Relaxed point defects in Mg5ZnN4 (Pmmn)

Each is one defect in a periodic cell, named by the atoms that it adds and removes. Nearby atoms may have rearranged, and its site needn't be the most stable one. Unless it was free, the lattice is the bulk crystal's, which may come from another functional.

C in place of one N atom (CMg40N31Zn8, charge +1, atomic moments summing to 1.3 μB), relaxed in r2SCAN:
80
Lattice="0 0 10.2688 -6.7042 -7.0534 5.1344 6.7042 -7.0534 5.1344" pbc="T T T"
Mg -0.174 -0.338 1.323
N -0.014 -1.761 2.817
Mg -3.374 -3.876 3.842
Mg 0.014 -3.875 3.833
Mg 3.334 -3.876 3.835
Zn 1.675 -1.765 3.973
N 1.675 -7.043 5.144
N -1.673 -3.519 5.119
N 1.675 -3.527 5.142
Zn -1.637 -5.277 6.274
Mg 1.676 -5.279 6.261
Zn 4.986 -5.274 6.269
Mg 0.026 -7.412 6.421
Mg 3.328 -7.411 6.42
Mg -0.01 -3.172 6.414
Mg -0.018 -0.34 6.42
Mg -3.18 -7.391 6.459
N -3.323 -5.309 7.453
N 0.017 -5.281 7.454
N 3.339 -5.281 7.454
N -3.342 -8.814 7.952
N -0.005 -8.819 7.95
N 3.351 -8.817 7.952
N -0.043 -1.758 7.954
Mg 0.016 -10.932 8.978
Mg -3.376 -6.715 8.991
Mg 0.009 -6.7 8.977
Mg 3.338 -6.701 8.977
Mg -3.374 -3.892 8.984
Mg -0.009 -3.88 8.976
Mg 3.355 -3.882 8.979
Zn 1.67 -1.779 9.027
Mg -1.669 -8.818 9.136
Zn 1.672 -8.81 9.104
Mg 5.019 -8.819 9.136
N -1.681 -10.571 10.254
N 1.675 -10.621 10.283
N -1.678 -7.064 10.258
N 5.028 -7.065 10.257
N -5.029 -7.045 10.288
N 1.675 -7.041 10.273
N -1.68 -3.52 10.258
N 1.675 -3.504 10.258
Mg -5.03 -5.292 11.419
Zn -1.662 -5.289 11.417
Mg 1.676 -5.287 11.4
Zn 5.014 -5.292 11.417
Mg 1.678 -12.324 11.483
Mg -3.343 -10.218 11.547
Mg -0.03 -10.232 11.55
Mg 3.385 -10.233 11.553
Mg -3.333 -7.387 11.555
Mg -0.015 -7.408 11.552
Mg 3.368 -7.408 11.552
Mg -0.017 -3.166 11.556
N -0.028 -12.37 12.583
N -3.348 -5.292 12.587
N 0.013 -5.289 12.58
N 3.34 -5.289 12.58
N -3.316 -8.803 13.093
N 0.003 -8.832 13.074
N 3.341 -8.829 13.075
Mg 0.018 -13.773 14.125
Mg 0.017 -10.949 14.117
Mg -3.217 -6.696 14.093
Mg 0.053 -6.7 14.108
Mg 3.294 -6.7 14.106
Mg -1.635 -8.83 14.283
Zn 1.673 -8.833 14.254
Mg 4.986 -8.83 14.28
N -1.673 -10.575 15.391
N 1.675 -10.601 15.414
C -5.027 -7.115 15.393
N -1.603 -7.065 15.387
N 4.954 -7.063 15.385
Mg -3.332 -10.218 16.689
Mg -0.02 -10.236 16.696
Mg 3.372 -10.235 16.698
N -0.005 -12.344 17.722
Mg -0.134 -13.753 19.225

C in place of one N atom (CMg40N31Zn8, charge +3), loosely relaxed in r2SCAN:
80
Lattice="0 0 10.2688 -6.7042 -7.0534 5.1344 6.7042 -7.0534 5.1344" pbc="T T T"
Mg -0.266 -0.29 1.445
N -0.027 -1.806 2.801
Mg 0.148 -3.875 3.736
Mg 3.319 -3.899 3.805
Mg -1.717 -1.889 3.95
Zn 1.665 -1.756 3.971
N -1.713 -3.758 4.928
N 1.687 -3.571 5.114
C -5.126 -7.183 5.301
Mg 1.72 -5.34 6.232
Zn 4.985 -5.268 6.26
Mg 0.017 -3.228 6.344
Mg 0.164 -7.464 6.44
Mg 3.398 -7.453 6.419
Zn -1.563 -5.288 6.376
Mg -0.035 -0.395 6.364
Mg -2.931 -7.397 6.488
N -3.291 -5.416 7.43
N 3.364 -5.421 7.443
N 0.085 -5.309 7.454
N -3.367 -8.821 7.924
N 0.07 -1.777 7.893
N -0.069 -8.852 7.958
N 3.269 -8.869 7.953
Mg 2.973 -10.872 8.834
Mg -3.325 -3.943 8.906
Mg 0.079 -3.903 8.936
Mg -0.082 -10.956 8.982
Mg 3.267 -6.882 8.953
Mg -3.446 -6.769 9
Mg -0.056 -6.707 8.983
Mg -1.658 -1.83 9.043
Mg 3.389 -4.192 9.076
Mg -1.728 -8.831 9.152
Zn 1.541 -8.805 9.169
N 1.69 -3.557 10.222
N -1.632 -3.52 10.174
N 1.585 -10.657 10.317
N -1.73 -10.589 10.263
N 4.972 -7.155 10.255
N -5.059 -7.064 10.309
N -1.746 -7.089 10.278
N 1.597 -7.074 10.295
Zn -1.639 -5.251 11.2
Mg 3.419 -10.26 11.424
Mg 1.585 -5.327 11.429
Zn 4.972 -5.332 11.446
Mg 0.001 -3.019 11.415
Mg -3.366 -10.275 11.527
Mg -0.078 -10.224 11.542
Mg 3.299 -7.432 11.549
Mg 1.664 -12.26 11.632
Mg -0.112 -7.438 11.575
Mg -3.382 -7.218 11.673
N -3.311 -5.194 12.471
N -0.061 -12.413 12.615
N 3.286 -5.335 12.58
N -0.124 -5.458 12.674
N 3.387 -8.916 13.001
N -0.065 -8.873 13.095
Zn -4.746 -9.092 13.635
Mg -1.945 -5.637 13.94
Mg -0.038 -10.925 14.099
Mg 0.295 -6.906 14.107
Mg 3.371 -6.738 14.104
Mg -0.046 -13.762 14.185
Zn 1.755 -8.951 14.204
Mg -1.72 -8.791 14.328
N -4.275 -7.15 14.739
N 5.054 -7.12 15.344
N -1.717 -10.583 15.39
N 1.668 -10.628 15.355
N -1.42 -7.055 15.38
N 1.808 -7.135 15.416
Mg 1.634 -12.32 16.504
Mg 3.385 -10.246 16.62
Mg -0.06 -10.257 16.689
Mg -3.4 -10.22 16.661
N -0.025 -12.343 17.709
Mg -0.142 -13.802 19.119

C in place of one N atom (CMg40N31Zn8, charge +2, atomic moments summing to 0.5 μB), loosely relaxed in r2SCAN:
80
Lattice="0 0 10.2688 -6.7042 -7.0534 5.1344 6.7042 -7.0534 5.1344" pbc="T T T"
Mg -0.255 -0.272 1.413
N -0.036 -1.796 2.803
Mg 0.125 -3.884 3.709
Mg 3.314 -3.894 3.802
Mg -1.722 -1.891 3.96
N -1.721 -3.767 4.93
N 1.676 -3.578 5.093
C -5.165 -7.193 5.348
Mg 1.715 -5.342 6.229
Zn 4.96 -5.269 6.252
Mg 0.003 -3.23 6.321
Mg 3.391 -7.45 6.423
Mg -3.086 -7.357 6.378
Zn -1.559 -5.317 6.404
Mg -0.03 -0.375 6.382
Mg 0.143 -7.474 6.457
N -3.293 -5.353 7.433
N 3.351 -5.438 7.449
N 0.095 -5.305 7.465
N -3.364 -8.8 7.907
N 0.077 -1.803 7.872
N -0.055 -8.875 7.962
N 3.268 -8.869 7.962
Mg 2.973 -10.874 8.841
Mg -3.311 -3.926 8.925
Mg 0.13 -3.855 8.916
Mg -0.092 -10.985 8.987
Mg 3.266 -6.881 8.963
Mg -3.428 -6.762 8.963
Mg -0.041 -6.682 9.002
Mg -1.65 -1.81 9.035
Zn -5.039 -8.803 9.09
Mg -1.72 -8.824 9.132
Mg 3.37 -4.169 9.059
Zn 1.537 -8.816 9.182
N 1.709 -3.58 10.243
N -1.603 -3.497 10.179
N 1.576 -10.675 10.317
N -1.74 -10.581 10.259
N 4.974 -7.158 10.263
N -5.05 -7.053 10.294
N -1.733 -7.075 10.266
N 1.602 -7.085 10.308
Zn -1.596 -5.225 11.218
Mg 1.584 -5.331 11.444
Mg 0.06 -2.937 11.37
Mg -3.382 -10.25 11.514
Mg 3.401 -10.321 11.452
Zn 4.972 -5.339 11.457
Mg 1.652 -12.321 11.618
Mg -0.078 -10.258 11.557
Mg -0.111 -7.454 11.585
Mg 3.304 -7.457 11.556
Mg -3.36 -7.194 11.648
N -3.295 -5.18 12.464
N -0.083 -12.384 12.62
N 3.288 -5.335 12.588
N -0.127 -5.501 12.691
N 3.386 -8.932 13.006
N -0.065 -8.886 13.105
Zn -4.69 -8.969 13.563
Mg -1.986 -5.676 13.97
Mg -0.035 -10.923 14.108
Mg 0.279 -6.918 14.13
Mg 3.37 -6.727 14.117
Mg -0.053 -13.764 14.173
Zn 1.756 -8.947 14.212
Mg -1.724 -8.794 14.338
N -4.331 -7.202 14.682
N 5.025 -7.102 15.341
N -1.713 -10.592 15.393
N 1.676 -10.622 15.371
N -1.42 -7.068 15.404
N 1.797 -7.143 15.425
Mg 1.645 -12.319 16.508
Mg 3.41 -10.241 16.631
Mg -0.054 -10.265 16.694
Mg -3.386 -10.218 16.658
N -0.016 -12.382 17.718
Mg -0.031 -13.858 19.178

C in place of one N atom (CMg80N63Zn16, charge -1), relaxed in r2SCAN:
160
Lattice="-13.4084 0 0 0 -14.1068 0 -6.7042 -7.0534 10.2688" pbc="T T T"
N -5.035 -14.096 0.017
N -11.709 -10.573 0.001
N -5.035 -10.591 0.017
N -11.73 -7.036 0.01
N -5.031 -7.041 0.023
N -11.73 -3.545 0.01
N -5.03 -3.54 0.023
N -11.708 -0.006 0.002
Mg -11.714 -12.343 1.133
Mg -5.039 -12.344 1.14
Mg -11.737 -5.29 1.142
Zn -8.367 -12.342 1.155
Zn -1.655 -12.344 1.207
Zn -8.385 -5.289 1.168
Mg -5.024 -5.29 1.154
Zn -1.679 -5.29 1.159
Mg -6.719 -14.457 1.297
Mg -13.425 -14.428 1.347
Mg -10.033 -14.447 1.296
Mg -3.326 -14.436 1.298
Mg -13.425 -10.26 1.346
Mg -3.326 -10.252 1.299
Mg -10.034 -10.238 1.294
Mg -6.718 -10.229 1.296
Mg -13.427 -7.405 1.283
Mg -10.047 -7.409 1.293
Mg -6.722 -7.403 1.302
Mg -3.328 -7.414 1.293
Mg -13.427 -3.175 1.282
Mg -10.048 -3.17 1.293
Mg -6.721 -3.176 1.302
Mg -3.328 -3.164 1.293
C -13.414 -12.342 2.336
N -10.026 -12.343 2.314
N -6.699 -12.343 2.325
N -3.403 -12.345 2.329
N -13.405 -5.29 2.316
N -10.067 -5.29 2.328
N -6.699 -5.29 2.333
N -3.358 -5.289 2.332
N -13.418 -15.937 2.833
N -10.054 -15.872 2.822
N -6.711 -15.873 2.825
N -3.347 -15.868 2.824
N -13.417 -8.754 2.834
N -10.053 -8.817 2.822
N -6.71 -8.816 2.825
N -3.346 -8.82 2.824
Mg -10.101 -13.756 3.845
Mg -6.69 -13.754 3.849
Mg -10.099 -10.932 3.846
Mg -6.688 -10.935 3.849
Mg -13.393 -6.709 3.838
Mg -13.394 -3.872 3.839
Mg -13.395 -13.751 3.893
Mg -3.358 -13.754 3.853
Mg -13.393 -10.934 3.892
Mg -3.355 -10.936 3.853
Mg -10.078 -6.706 3.853
Mg -6.688 -6.707 3.862
Mg -3.371 -6.707 3.852
Mg -10.08 -3.875 3.854
Mg -6.691 -3.874 3.862
Mg -3.371 -3.874 3.852
Mg -15.082 -15.873 4.004
Zn -11.744 -15.874 3.986
Mg -8.386 -15.864 4.002
Zn -5.024 -15.864 3.987
Mg -15.081 -8.813 4.005
Zn -11.741 -8.814 3.987
Mg -8.385 -8.822 4.002
Zn -5.022 -8.825 3.987
N -15.089 -17.628 5.13
N -8.383 -17.619 5.133
N -8.385 -14.116 5.125
N -8.383 -10.571 5.125
N -15.089 -7.059 5.131
N -8.381 -7.067 5.133
N -5.03 -17.644 5.159
N -15.094 -14.143 5.164
N -11.726 -14.117 5.186
N -5.032 -14.094 5.155
N -11.726 -10.569 5.187
N -5.031 -10.593 5.155
N -15.094 -10.543 5.164
N -11.73 -7.036 5.157
N -5.029 -7.043 5.159
N -11.731 -3.543 5.157
Zn -15.087 -12.342 6.296
Mg -11.737 -12.344 6.285
Zn -8.386 -12.343 6.289
Mg -5.031 -12.344 6.279
Zn -15.086 -5.289 6.295
Mg -11.737 -5.29 6.282
Zn -8.38 -5.289 6.309
Mg -5.032 -5.29 6.291
Mg -16.739 -17.281 6.429
Mg -13.426 -17.285 6.423
Mg -10.044 -17.28 6.433
Mg -6.723 -17.284 6.447
Mg -16.748 -14.459 6.432
Mg -13.426 -14.464 6.447
Mg -10.037 -14.458 6.431
Mg -6.726 -14.453 6.425
Mg -16.748 -10.226 6.432
Mg -13.427 -10.222 6.447
Mg -10.037 -10.228 6.43
Mg -6.724 -10.233 6.425
Mg -16.738 -7.405 6.43
Mg -13.426 -7.401 6.424
Mg -10.043 -7.405 6.433
Mg -6.722 -7.401 6.448
N -16.771 -12.343 7.463
N -13.406 -12.342 7.472
N -10.063 -12.342 7.462
N -6.703 -12.343 7.456
N -16.766 -5.29 7.458
N -13.405 -5.289 7.462
N -10.066 -5.29 7.46
N -6.7 -5.289 7.474
N -6.709 -15.856 7.95
N -6.709 -8.833 7.95
N -16.748 -15.868 7.951
N -13.412 -15.879 7.962
N -10.054 -15.866 7.954
N -16.748 -8.82 7.952
N -13.412 -8.809 7.962
N -10.054 -8.822 7.953
Mg -16.776 -17.981 8.984
Mg -13.391 -17.982 8.983
Mg -10.069 -17.985 8.993
Mg -6.695 -17.986 9.023
Mg -16.78 -13.759 8.984
Mg -13.392 -13.76 8.992
Mg -10.078 -13.758 8.983
Mg -6.69 -13.76 8.981
Mg -16.779 -10.929 8.984
Mg -13.392 -10.928 8.992
Mg -10.077 -10.93 8.984
Mg -6.69 -10.928 8.981
Mg -16.777 -6.706 8.984
Mg -13.391 -6.705 8.983
Mg -10.069 -6.704 8.993
Mg -6.693 -6.701 9.023
Zn -18.433 -15.878 9.117
Mg -15.083 -15.871 9.135
Zn -11.728 -15.875 9.123
Mg -8.38 -15.866 9.132
Zn -18.433 -8.811 9.118
Mg -15.083 -8.816 9.135
Zn -11.727 -8.813 9.122
Mg -8.38 -8.821 9.132
N -8.402 -17.597 10.247
N -8.401 -7.091 10.246
N -15.075 -17.618 10.258
N -15.084 -14.119 10.266
N -8.387 -14.11 10.255
N -15.084 -10.568 10.266
N -8.386 -10.578 10.255
N -15.075 -7.069 10.258

C in place of one N atom (CMg80N63Zn16, atomic moments summing to 0.6 μB), relaxed in r2SCAN:
160
Lattice="-13.4084 0 0 0 -14.1068 0 -6.7042 -7.0534 10.2688" pbc="T T T"
N -5.032 -14.095 0.023
N -11.74 -10.573 0.007
N -8.389 -10.57 0
N -5.032 -10.591 0.023
N -8.382 -7.066 -0.001
N -11.732 -7.039 0.013
N -5.032 -7.041 0.024
N -11.732 -3.541 0.013
N -8.382 -3.514 -0.001
N -5.032 -3.538 0.025
N -11.739 -0.007 0.007
N -8.389 -0.01 0.001
Zn -1.664 -12.343 1.016
Mg -11.739 -12.343 1.06
Mg -5.021 -12.343 1.141
Mg -11.732 -5.29 1.141
Zn -8.391 -12.342 1.157
Zn -8.383 -5.289 1.166
Mg -5.031 -5.29 1.151
Zn -1.684 -5.289 1.154
Mg -13.451 -14.486 1.317
Mg -10.056 -14.462 1.295
Mg -6.724 -14.457 1.296
Mg -3.326 -14.462 1.286
Mg -13.451 -10.2 1.317
Mg -10.057 -10.223 1.294
Mg -6.723 -10.228 1.296
Mg -3.327 -10.223 1.286
Mg -13.427 -7.381 1.293
Mg -10.042 -7.402 1.296
Mg -6.723 -7.404 1.303
Mg -3.332 -7.4 1.297
Mg -13.426 -3.198 1.292
Mg -10.043 -3.177 1.296
Mg -6.722 -3.174 1.303
Mg -3.332 -3.179 1.296
C -13.484 -12.342 2.339
N -10.1 -12.342 2.316
N -6.699 -12.342 2.322
N -3.31 -12.343 2.305
N -13.406 -5.289 2.314
N -10.065 -5.289 2.324
N -6.701 -5.289 2.329
N -3.36 -5.289 2.326
N -13.416 -15.926 2.833
N -10.054 -15.87 2.822
N -6.708 -15.868 2.824
N -3.341 -15.868 2.819
N -13.415 -8.763 2.834
N -10.053 -8.818 2.821
N -6.708 -8.82 2.824
N -3.341 -8.82 2.82
Mg -6.686 -13.758 3.85
Mg -3.344 -13.765 3.849
Mg -6.686 -10.93 3.85
Mg -3.343 -10.924 3.849
Mg -13.394 -6.701 3.846
Mg -13.394 -3.879 3.846
Mg -13.382 -13.799 3.905
Mg -10.092 -13.764 3.852
Mg -13.381 -10.887 3.905
Mg -10.091 -10.923 3.853
Mg -10.075 -6.7 3.851
Mg -6.689 -6.704 3.854
Mg -3.373 -6.701 3.853
Mg -10.076 -3.881 3.852
Mg -6.69 -3.876 3.855
Mg -3.373 -3.88 3.854
Mg -15.084 -15.885 4.009
Zn -11.731 -15.889 3.989
Mg -8.382 -15.868 3.999
Zn -5.022 -15.867 3.984
Mg -15.084 -8.801 4.009
Zn -11.73 -8.798 3.99
Mg -8.382 -8.819 3.999
Zn -5.022 -8.821 3.984
N -15.09 -17.63 5.132
N -8.383 -17.62 5.127
N -8.381 -14.114 5.122
N -5.021 -14.091 5.145
N -8.38 -10.572 5.122
N -5.02 -10.596 5.145
N -15.09 -7.057 5.132
N -8.383 -7.066 5.127
N -5.031 -17.644 5.153
N -15.082 -14.138 5.152
N -11.725 -14.115 5.179
N -11.725 -10.571 5.179
N -15.081 -10.548 5.152
N -11.732 -7.035 5.155
N -5.03 -7.043 5.153
N -11.733 -3.544 5.155
Zn -15.079 -12.343 6.303
Mg -11.733 -12.343 6.287
Zn -8.381 -12.343 6.292
Mg -5.023 -12.344 6.275
Zn -15.088 -5.289 6.3
Mg -11.739 -5.29 6.282
Zn -8.386 -5.289 6.296
Mg -5.034 -5.29 6.284
Mg -16.744 -17.283 6.427
Mg -13.427 -17.286 6.429
Mg -10.043 -17.279 6.424
Mg -6.724 -17.28 6.428
Mg -16.742 -14.459 6.432
Mg -10.032 -14.455 6.433
Mg -6.717 -14.45 6.424
Mg -16.743 -10.227 6.432
Mg -10.032 -10.23 6.432
Mg -6.717 -10.236 6.423
Mg -16.744 -7.402 6.428
Mg -13.428 -7.399 6.429
Mg -10.043 -7.406 6.424
Mg -6.725 -7.406 6.428
Mg -13.421 -14.464 6.459
Mg -13.421 -10.221 6.459
N -16.765 -12.343 7.459
N -13.4 -12.342 7.472
N -10.059 -12.343 7.461
N -6.696 -12.343 7.453
N -16.772 -5.289 7.463
N -13.407 -5.289 7.467
N -10.068 -5.29 7.457
N -6.705 -5.289 7.462
N -6.712 -15.862 7.944
N -6.711 -8.827 7.944
N -16.754 -15.872 7.956
N -13.418 -15.881 7.968
N -10.062 -15.869 7.951
N -16.753 -8.815 7.956
N -13.417 -8.807 7.969
N -10.061 -8.819 7.951
Mg -16.782 -17.978 8.981
Mg -13.398 -17.983 8.988
Mg -10.089 -17.977 8.974
Mg -6.697 -17.974 8.984
Mg -16.778 -13.756 8.986
Mg -13.396 -13.756 8.998
Mg -10.085 -13.755 8.986
Mg -6.69 -13.757 8.981
Mg -16.777 -10.932 8.986
Mg -13.396 -10.932 8.999
Mg -10.084 -10.933 8.986
Mg -6.69 -10.932 8.981
Mg -16.782 -6.71 8.981
Mg -13.397 -6.705 8.988
Mg -10.089 -6.712 8.974
Mg -6.696 -6.713 8.984
Zn -18.44 -15.863 9.109
Mg -15.088 -15.87 9.142
Zn -11.735 -15.868 9.125
Mg -8.386 -15.861 9.114
Zn -18.44 -8.826 9.109
Mg -15.087 -8.816 9.142
Zn -11.734 -8.82 9.125
Mg -8.386 -8.825 9.114
N -8.4 -17.599 10.23
N -8.4 -7.089 10.23
N -8.386 -14.117 10.255
N -8.386 -10.57 10.255

Li in place of one Mg atom (LiMg39N32Zn8, charge +1), loosely relaxed in r2SCAN:
80
Lattice="0 0 10.2688 -6.7042 -7.0534 5.1344 6.7042 -7.0534 5.1344" pbc="T T T"
Mg 0.152 -0.278 1.313
N 0.024 -1.744 2.825
Mg -3.384 -3.861 3.843
Mg 0.046 -3.871 3.806
Mg 3.304 -3.868 3.802
Zn 1.679 -1.787 4.043
Mg -1.661 -1.747 3.987
N -1.708 -3.514 5.139
N 1.677 -7.031 5.153
N 1.677 -3.55 5.154
Li -5.03 -5.291 5.857
Zn -1.494 -5.29 5.964
Zn 4.844 -5.29 5.955
Mg 1.677 -5.291 6.281
Mg -0.024 -7.445 6.418
Mg 3.383 -7.446 6.416
Mg -3.505 -7.333 6.448
Mg -0.024 -3.135 6.418
Mg -0.031 -0.337 6.465
N -0.072 -5.29 7.414
N 3.431 -5.291 7.411
N -4.188 -5.289 7.657
N -0.026 -8.805 7.95
N -0.027 -1.775 7.95
N -3.375 -8.8 7.956
N 3.383 -8.804 7.951
Mg 0.03 -10.913 8.975
Mg -0.006 -6.708 8.962
Mg 3.363 -6.709 8.96
Mg -0.006 -3.871 8.962
Mg 3.362 -3.871 8.959
Mg -1.686 -8.801 9.119
Zn 1.679 -8.8 9.076
Mg -3.481 -6.735 9.053
Mg -3.48 -3.844 9.053
Mg -1.686 -1.778 9.119
Zn 1.678 -1.779 9.076
N 1.675 -10.545 10.199
N -1.698 -7.05 10.237
N 1.68 -7.03 10.245
N 5.058 -7.05 10.237
N -1.697 -3.529 10.238
N 1.68 -3.549 10.245
N -1.646 -10.567 10.268
N -5.024 -7.099 10.397
Zn -1.655 -5.289 11.426
Mg 1.678 -5.29 11.381
Zn 5.017 -5.29 11.425
Mg -0.006 -7.445 11.521
Mg 3.372 -7.443 11.52
Mg -5.025 -5.289 11.465
Mg -0.006 -3.133 11.522
Mg 0.151 -10.3 11.579
Mg 3.199 -10.299 11.58
Mg -3.322 -10.188 11.551
Mg -3.308 -7.388 11.6
N -3.331 -5.29 12.604
N 0.019 -5.29 12.579
N 3.341 -5.29 12.575
N 0.85 -12.343 12.793
N -3.321 -8.828 13.085
N 0.023 -8.835 13.091
N 3.331 -8.832 13.088
Mg -3.384 -6.719 14.112
Mg 0.045 -6.71 14.075
Mg 3.304 -6.711 14.071
Mg 0.133 -13.791 14.187
Mg 0.132 -10.895 14.186
Mg -1.66 -8.832 14.256
Zn 1.679 -8.793 14.307
N -5.029 -7.087 15.334
N -1.647 -10.584 15.371
N -1.708 -7.066 15.408
N 5.06 -7.066 15.402
N 1.68 -10.533 15.53
Mg -3.332 -10.189 16.656
Mg -0.032 -10.243 16.733
Mg 3.396 -10.244 16.733
N -0.012 -12.343 17.738
Mg 0.03 -13.772 19.244

Li in place of one Mg atom (LiMg39N32Zn8, charge +3, atomic moments summing to 1.3 μB), loosely relaxed in r2SCAN:
80
Lattice="0 0 10.2688 -6.7042 -7.0534 5.1344 6.7042 -7.0534 5.1344" pbc="T T T"
Mg 0.081 -0.521 1.184
N 0.012 -1.759 2.824
Mg -3.396 -3.878 3.823
Mg 0.042 -3.886 3.831
Mg 3.31 -3.884 3.828
Zn 1.678 -1.82 4.033
N -1.716 -7.062 5.141
N -1.714 -3.518 5.141
N 1.677 -7.025 5.158
N 1.678 -3.555 5.158
Zn -1.486 -5.29 5.973
Zn 4.843 -5.289 5.965
Mg -3.438 -7.572 6.321
Mg 1.677 -5.29 6.294
Mg -0.015 -7.45 6.432
Mg 3.375 -7.45 6.43
Mg -0.014 -3.132 6.432
Mg -0.011 -0.34 6.466
N -0.082 -5.291 7.419
N 3.443 -5.291 7.415
N -4.37 -5.288 7.792
N -3.361 -8.813 7.955
N -0.009 -8.819 7.957
N 3.367 -8.818 7.959
N -0.011 -1.762 7.956
Mg 0.042 -10.93 8.955
Mg 0.001 -6.709 8.97
Mg 3.355 -6.71 8.969
Mg 0.001 -3.871 8.969
Mg 3.355 -3.87 8.967
Mg -1.662 -8.821 9.113
Zn 1.678 -8.79 9.082
Mg 5.02 -8.821 9.118
Mg -3.431 -6.843 9.063
Mg -3.429 -3.735 9.065
Mg -1.663 -1.758 9.113
Zn 1.678 -1.788 9.079
N 1.675 -10.558 10.239
N -1.697 -7.061 10.239
N 5.055 -7.061 10.24
N -1.695 -3.516 10.239
N -1.638 -10.569 10.269
N 1.68 -7.033 10.267
N 1.68 -3.546 10.266
N -5.025 -7.105 10.352
Li 1.674 -12.343 10.934
Mg -5.025 -5.29 11.413
Zn -1.703 -5.288 11.407
Mg 1.679 -5.289 11.384
Mg 0.08 -10.057 11.451
Mg 3.268 -10.061 11.455
Mg -3.33 -10.185 11.565
Mg -3.329 -7.392 11.601
Mg -0.023 -7.339 11.559
Mg 3.388 -7.34 11.559
Mg -0.021 -3.24 11.56
N -3.353 -5.289 12.585
N 0 -5.291 12.574
N 3.359 -5.291 12.572
N 1.034 -12.343 12.934
N -3.336 -8.814 13.093
N 0.013 -8.82 13.091
N 3.342 -8.82 13.09
Mg -3.397 -6.702 14.09
Mg 0.041 -6.695 14.1
Mg 3.31 -6.696 14.098
Mg 0.08 -13.898 14.196
Mg 0.08 -10.788 14.198
Mg -1.683 -8.811 14.251
Zn 1.679 -8.76 14.304
N -1.65 -10.571 15.374
N -5.03 -7.075 15.372
N 5.067 -7.063 15.404
N 1.679 -10.528 15.488
Zn -1.641 -12.343 16.542
Mg -3.317 -10.294 16.694
Mg -0.012 -10.239 16.735
Mg 3.376 -10.239 16.736
N 0.01 -12.342 17.719
Mg 0.042 -13.756 19.223

Li in place of one Mg atom (LiMg39N32Zn8, atomic moments summing to 0.7 μB), relaxed in r2SCAN:
80
Lattice="0 0 10.2688 -6.7042 -7.0534 5.1344 6.7042 -7.0534 5.1344" pbc="T T T"
Mg 0.073 -0.282 1.298
N -0.001 -1.741 2.823
Mg -3.389 -3.883 3.849
Mg 0.018 -3.88 3.839
Mg 3.326 -3.881 3.838
Mg -1.681 -1.771 4
Zn 1.676 -1.767 4
N -1.693 -3.528 5.125
N 1.675 -7.04 5.154
N 1.674 -3.544 5.155
Li -5.03 -5.291 6.108
Zn -1.679 -5.293 6.22
Zn 5.03 -5.291 6.222
Mg 1.674 -5.292 6.28
Mg -0.035 -7.412 6.421
Mg 3.389 -7.411 6.42
Mg -3.425 -7.336 6.432
Mg -0.035 -3.172 6.423
Mg -0.02 -0.348 6.438
N -0.034 -5.293 7.443
N 3.386 -5.293 7.442
N -3.383 -5.291 7.47
N -0.015 -8.807 7.944
N 3.363 -8.806 7.945
N -0.015 -1.776 7.946
N -3.354 -8.795 7.958
Mg 0.032 -10.937 8.983
Mg -3.375 -6.724 9.001
Mg 0.009 -6.712 8.98
Mg 3.339 -6.712 8.98
Mg -3.374 -3.859 9.003
Mg 0.01 -3.873 8.979
Mg 3.339 -3.873 8.979
Mg -1.671 -8.823 9.134
Zn 1.675 -8.818 9.106
Mg -1.671 -1.76 9.135
Zn 1.676 -1.763 9.107
N 1.675 -10.567 10.244
N -1.663 -10.583 10.256
N -1.674 -7.069 10.261
N 5.028 -7.07 10.26
N -5.027 -7.047 10.298
N 1.676 -7.037 10.273
N -1.672 -3.515 10.261
N 1.677 -3.545 10.272
Mg -5.028 -5.292 11.415
Zn -1.658 -5.292 11.433
Mg 1.676 -5.291 11.406
Zn 5.014 -5.293 11.431
Mg 3.367 -7.442 11.549
Mg 0.072 -10.3 11.565
Mg 3.279 -10.299 11.566
Mg -3.316 -10.224 11.556
Mg -3.326 -7.4 11.573
Mg -0.008 -7.444 11.55
Mg -0.007 -3.141 11.552
N 0.041 -12.344 12.602
N -3.351 -5.291 12.584
N 0.014 -5.292 12.594
N 3.342 -5.294 12.592
N -3.34 -8.828 13.08
N 0 -8.844 13.091
N 3.35 -8.841 13.092
Mg 0.021 -13.777 14.134
Mg 0.021 -10.914 14.137
Mg -3.389 -6.701 14.116
Mg 0.018 -6.705 14.107
Mg 3.329 -6.704 14.109
Mg -1.679 -8.814 14.268
Zn 1.677 -8.818 14.268
N -1.678 -10.569 15.395
N 1.677 -10.59 15.434
N -5.028 -7.067 15.379
N -1.693 -7.056 15.393
N 5.044 -7.054 15.392
Mg -3.339 -10.196 16.685
Mg -0.021 -10.235 16.705
Mg 3.38 -10.235 16.706
N 0.002 -12.345 17.719
Mg 0.033 -13.753 19.252
